Relaxed crystal structures

CdBe2Se3 (Fdd2), relaxed in r2SCAN:
{"group": "Fdd2", "cell": {"a": 7.817, "b": 23.379, "c": 10.774}, "sites": [["Cd", "16b", 0.0055, 0.172, 0], ["Be", "8a", 0, 0, 0.0006], ["Be", "8a", 0, 0, 0.4989], ["Be", "16b", 0.0015, 0.1649, 0.4973], ["Se", "16b", 0.0032, 0.2635, 0.1389], ["Se", "16b", 0.0267, 0.4242, 0.6217], ["Se", "16b", 0.0281, 0.082, 0.6103]]}

CdBeF4 (I41/amd), relaxed in r2SCAN:
{"group": "I4_1/amd", "origin": 2, "cell": {"a": 6.852, "c": 6.02}, "sites": [["Cd", "4a", 0, 0.75, 0.125], ["Be", "4b", 0, 0.25, 0.375], ["F", "16h", 0, 0.0731, 0.2127]]}

Mg2CdF6 (P42/mnm), relaxed in r2SCAN:
{"group": "P4_2/mnm", "cell": {"a": 4.794, "c": 9.524}, "sites": [["Cd", "2a", 0, 0, 0], ["Mg", "4e", 0, 0, 0.3323], ["F", "4f", 0.3218, 0.3218, 0], ["F", "8j", 0.293, 0.293, 0.3172]]}

CaCd2F6 (P-3m1), relaxed in r2SCAN:
{"group": "P-3m1", "cell": {"a": 3.82, "c": 9.367}, "sites": [["Ca", "1a", 0, 0, 0], ["Cd", "2d", "1/3", "2/3", 0.3346], ["F", "2c", 0, 0, 0.2513], ["F", "2d", "1/3", "2/3", 0.583], ["F", "2d", "1/3", "2/3", 0.0844]]}

CdZn2F6 (P42/mnm), relaxed in r2SCAN:
{"group": "P4_2/mnm", "cell": {"a": 4.854, "c": 9.717}, "sites": [["Cd", "2a", 0, 0, 0], ["Zn", "4e", 0, 0, 0.3325], ["F", "4f", 0.319, 0.319, 0], ["F", "8j", 0.2954, 0.2954, 0.3206]]}

CdZnF4 (I41/a), relaxed in r2SCAN:
{"group": "I4_1/a", "origin": 2, "cell": {"a": 5.225, "c": 10.875}, "sites": [["Zn", "4a", 0, 0.25, 0.125], ["Cd", "4b", 0, 0.25, 0.625], ["F", "16f", 0.1878, -0.0064, 0.2164]]}

CdZnF4 (C2/c), relaxed in r2SCAN:
{"group": "I2/a", "cell": {"a": 5.125, "b": 10.862, "c": 5.329, "beta": 96.39}, "sites": [["Zn", "4e", 0.25, 0.0934, 0], ["Cd", "4e", 0.25, 0.6351, 0], ["F", "8f", -0.0028, 0.2121, -0.1602], ["F", "8f", 0.0064, 0.0294, 0.2447]]}

MgCdZnF6 (P42nm), relaxed in HSEsol:
{"group": "P4_2nm", "cell": {"a": 4.799, "c": 9.568}, "sites": [["Cd", "2a", 0, 0, 0], ["Mg", "2a", 0, 0, 0.3327], ["Zn", "2a", 0, 0, 0.668], ["F", "4c", 0.3202, 0.3202, -0.0026], ["F", "4c", 0.2927, 0.2927, 0.321], ["F", "4c", 0.2973, 0.2973, 0.682]]}

CdGaF5 (C2/c), relaxed in HSEsol:
{"group": "C2/c", "cell": {"a": 8.774, "b": 6.347, "c": 7.477, "beta": 115.36}, "sites": [["Ga", "4a", 0, 0, 0], ["Cd", "4e", 0, 0.5427, 0.25], ["F", "4e", 0, 0.9297, 0.25], ["F", "8f", 1.0144, 0.7068, 0.9747], ["F", "8f", 0.7697, -0.0231, 0.8805]]}

CaCdF4 (P-3m1), relaxed in r2SCAN:
{"group": "P-3m1", "cell": {"a": 3.827, "c": 18.746}, "sites": [["Ca", "1a", 0, 0, 0], ["Ca", "2d", "1/3", "2/3", 0.1683], ["Cd", "1b", 0, 0, 0.5], ["Cd", "2d", "1/3", "2/3", 0.6649], ["F", "2c", 0, 0, 0.1261], ["F", "2c", 0, 0, 0.3761], ["F", "2d", "1/3", "2/3", 0.0422], ["F", "2d", "1/3", "2/3", 0.2936], ["F", "2d", "1/3", "2/3", 0.541], ["F", "2d", "1/3", "2/3", 0.7896]]}

SrCaCdF6 (P-3m1), relaxed in r2SCAN:
{"group": "P-3m1", "cell": {"a": 3.928, "c": 19.089}, "sites": [["Cd", "2d", "1/3", "2/3", 0.0784], ["Sr", "2c", 0, 0, 0.248], ["Ca", "2d", "1/3", "2/3", 0.5804], ["F", "2d", "1/3", "2/3", 0.2], ["F", "2d", "1/3", "2/3", 0.9593], ["F", "2c", 0, 0, 0.1165], ["F", "2c", 0, 0, 0.3804], ["F", "2d", "1/3", "2/3", 0.4589], ["F", "2d", "1/3", "2/3", 0.7039]]}

SrCaCdF6 (P4/nmm), relaxed in r2SCAN:
{"group": "P4/nmm", "origin": 2, "cell": {"a": 3.907, "c": 16.688}, "sites": [["Cd", "2c", 0.25, 0.25, 0.079], ["Sr", "2c", 0.25, 0.25, 0.7514], ["Ca", "2c", 0.25, 0.25, 0.4194], ["F", "2a", 0.75, 0.25, 0], ["F", "2b", 0.75, 0.25, 0.5], ["F", "4f", 0.75, 0.25, 0.1591], ["F", "4f", 0.75, 0.25, 0.3384]]}

SrCaCdF6 (Imm2), relaxed in r2SCAN:
{"group": "Imm2", "cell": {"a": 3.925, "b": 5.552, "c": 11.701}, "sites": [["Cd", "2a", 0, 0, 0], ["Ca", "2a", 0, 0, 0.337], ["Sr", "2a", 0, 0, 0.6681], ["F", "4d", 0, 0.2351, 0.1678], ["F", "4d", 0, 0.2587, 0.4963], ["F", "4d", 0, 0.2568, 0.8411]]}

SrCaCdF6 (P-6), relaxed in r2SCAN:
{"group": "P-6", "cell": {"a": 6.162, "c": 3.477}, "sites": [["Cd", "1a", 0, 0, 0], ["Ca", "1d", "1/3", "2/3", 0.5], ["Sr", "1f", "2/3", "1/3", 0.5], ["F", "3k", 0.2422, -0.0139, 0.5], ["F", "3j", 0.5793, -0.0122, 0]]}
